Relaxed surfaces of La2GeNiO6 (R-3)

Miller indices refer to the conventional cell with roughly a = 5.5 Å, c = 13.3 Å. A slab's termination, or an adsorbate's site, needn't be the most stable one. Unless it was free, the lattice is the bulk crystal's, which may come from another functional.

A (01-18) slab (8 Ge, 16 La, 8 Ni and 48 O atoms), relaxed in r2SCAN with the first 26 atoms held:
80
Lattice="5.5347 0 0 0 13.5235 0 0 0 27.9973" pbc="T T F"
O 0.345 12.707 11.702
O 4.045 1.057 12.349
O 1.623 7.91 12.321
O 1.144 1.622 12.545
O 4.257 8.475 12.517
Ge 0 0.269 13.216
La 0 3.651 13.213
Ni 0 7.031 13.216
O 2.422 10.348 13.164
La 0 10.411 13.218
O 3.113 3.714 13.268
O 1.278 5.587 13.915
O 4.391 12.44 13.887
O 3.911 6.152 14.11
O 1.49 13.005 14.082
O 5.189 1.355 14.73
La 2.767 1.418 14.784
Ge 2.767 4.799 14.781
O 0.345 8.244 14.833
La 2.767 8.181 14.779
Ni 2.767 11.561 14.781
O 1.623 3.447 15.453
O 4.045 10.117 15.481
O 4.257 4.012 15.648
O 1.144 10.683 15.676
O 2.422 5.885 16.295
O 3.132 1.466 7.549
O 1.747 8.352 7.952
La 2.768 10.255 8.521
Ni 2.731 6.965 8.637
O 4.994 10.068 8.615
Ge 2.785 0.229 8.683
O 0.332 3.428 8.709
La 2.657 3.551 8.666
O 1.584 12.487 8.776
O 3.999 5.514 9.135
O 4.201 12.999 9.443
O 1.28 5.948 9.468
La 0.12 8.166 9.863
Ni 5.475 11.465 9.949
Ge 5.497 4.73 9.997
O 2.325 1.323 10.066
La 5.478 1.414 10.205
O 3.223 8.141 10.157
O 4.239 3.401 10.715
O 1.394 10.109 10.693
O 1.399 3.877 11.045
O 3.973 10.655 11.088
O 5.165 5.773 11.564
La 2.762 5.862 11.636
Ni 2.73 2.508 11.701
Ge 2.81 9.247 11.652
La 2.767 12.576 11.752
La 0.001 6.017 16.245
Ni 0.037 2.561 16.296
Ge 5.492 9.345 16.346
La 0.005 12.73 16.362
O 3.136 12.819 16.433
O 4.329 7.937 16.909
O 1.369 1.191 16.952
O 4.063 1.668 17.282
O 1.374 8.484 17.304
La 2.823 3.654 17.792
O 5.079 10.451 17.841
O 0.442 3.745 17.931
Ge 2.805 0.338 18
Ni 2.827 7.126 18.049
La 2.647 10.426 18.134
O 1.488 12.644 18.529
O 4.1 5.593 18.556
O 4.304 13.079 18.861
O 1.184 6.105 19.22
La 0.11 1.517 19.331
O 2.435 1.64 19.288
Ge 5.517 4.839 19.314
O 3.308 8.523 19.382
Ni 0.036 11.627 19.361
La 0 8.337 19.476
O 1.021 10.239 20.045
O 5.171 3.602 20.45

A (01-15) slab (10 Ge, 20 La, 10 Ni and 60 O atoms), relaxed in r2SCAN with the first 34 atoms held:
100
Lattice="9.5388 0 0 -3.2114 10.5933 0 0 0 27.0884" pbc="T T F"
Ni 3.068 0.93 11.728
Ni 1.463 6.227 11.728
O 8.768 2.297 12.246
O 4.174 2.601 12.169
O 7.163 7.594 12.246
O 2.568 7.897 12.169
La 7.815 5.261 12.31
La 6.209 10.557 12.31
O 2.909 4.969 12.459
O 1.303 10.266 12.459
Ge 4.626 4.294 12.888
Ge 3.021 9.591 12.888
O 6.344 3.619 13.317
O 4.738 8.916 13.317
O 2.09 0.994 13.53
La 1.438 3.328 13.466
O 0.484 6.291 13.53
La -0.168 8.624 13.466
O 6.684 0.691 13.607
O 5.079 5.988 13.607
Ni 7.79 2.362 14.048
Ni 6.184 7.658 14.048
O -0.643 4.032 14.489
O -2.249 9.329 14.489
La 4.604 1.396 14.63
O 3.951 3.729 14.565
La 2.998 6.692 14.63
O 2.346 9.025 14.565
O -0.303 1.104 14.778
O -1.908 6.4 14.778
Ge 1.415 0.429 15.207
Ge -0.191 5.726 15.207
O 1.527 5.051 15.636
O -0.079 10.347 15.636
O 3.29 1.468 7.528
O 1.685 6.764 7.528
Ge 4.745 1.418 8.444
Ge 3.139 6.715 8.444
O 6.066 0.288 8.524
O 4.461 5.585 8.524
La 1.596 0.443 8.951
O 0.753 3.53 8.96
La -0.009 5.74 8.951
O -0.852 8.826 8.96
O 5.23 2.982 9.133
O 3.624 8.279 9.133
Ni 6.138 4.796 9.413
Ni 4.532 10.093 9.413
O 8.919 1.144 9.818
O 7.313 6.44 9.818
O 3.901 0.779 9.952
O 2.295 6.075 9.952
La 3.067 3.809 10.058
La 1.461 9.106 10.058
O 7.739 3.725 10.188
O 6.133 9.021 10.188
Ge -0.123 2.869 10.459
Ge -1.728 8.166 10.459
O 1.586 2.08 10.955
O -0.02 7.377 10.955
La 6.376 1.971 11.19
O 5.296 4.894 11.21
La 4.77 7.268 11.189
O 3.69 10.19 11.21
O 0.403 4.512 11.362
O -1.203 9.808 11.362
La 6.158 4.745 15.767
La 4.553 10.042 15.767
O 6.901 2.461 15.924
O 5.295 7.758 15.924
O 1.866 2.101 15.982
O 0.261 7.398 15.982
Ni 2.946 3.851 16.365
Ni 1.341 9.147 16.365
O 5.641 0.255 16.725
O 4.035 5.551 16.725
O -0.855 5.035 16.882
O -2.461 10.331 16.882
O 4.48 2.702 17.038
O 2.874 7.999 17.037
La -0.178 2.722 17.095
La -1.784 8.019 17.095
Ge 6.142 1.96 17.613
Ge 4.536 7.257 17.613
La 2.952 0.955 18.031
O 7.744 1.041 17.98
La 1.347 6.252 18.031
O 6.138 6.337 17.98
O 6.603 3.662 18.303
O 2.216 4.005 18.273
O 4.997 8.959 18.303
O 0.61 9.302 18.273
Ni 9.303 0.023 18.56
Ni 7.697 5.32 18.56
O 0.892 1.441 18.923
La 4.388 4.425 18.942
O -0.714 6.737 18.923
La 2.782 9.722 18.942
O 5.217 1.344 19.132
O 3.611 6.641 19.132
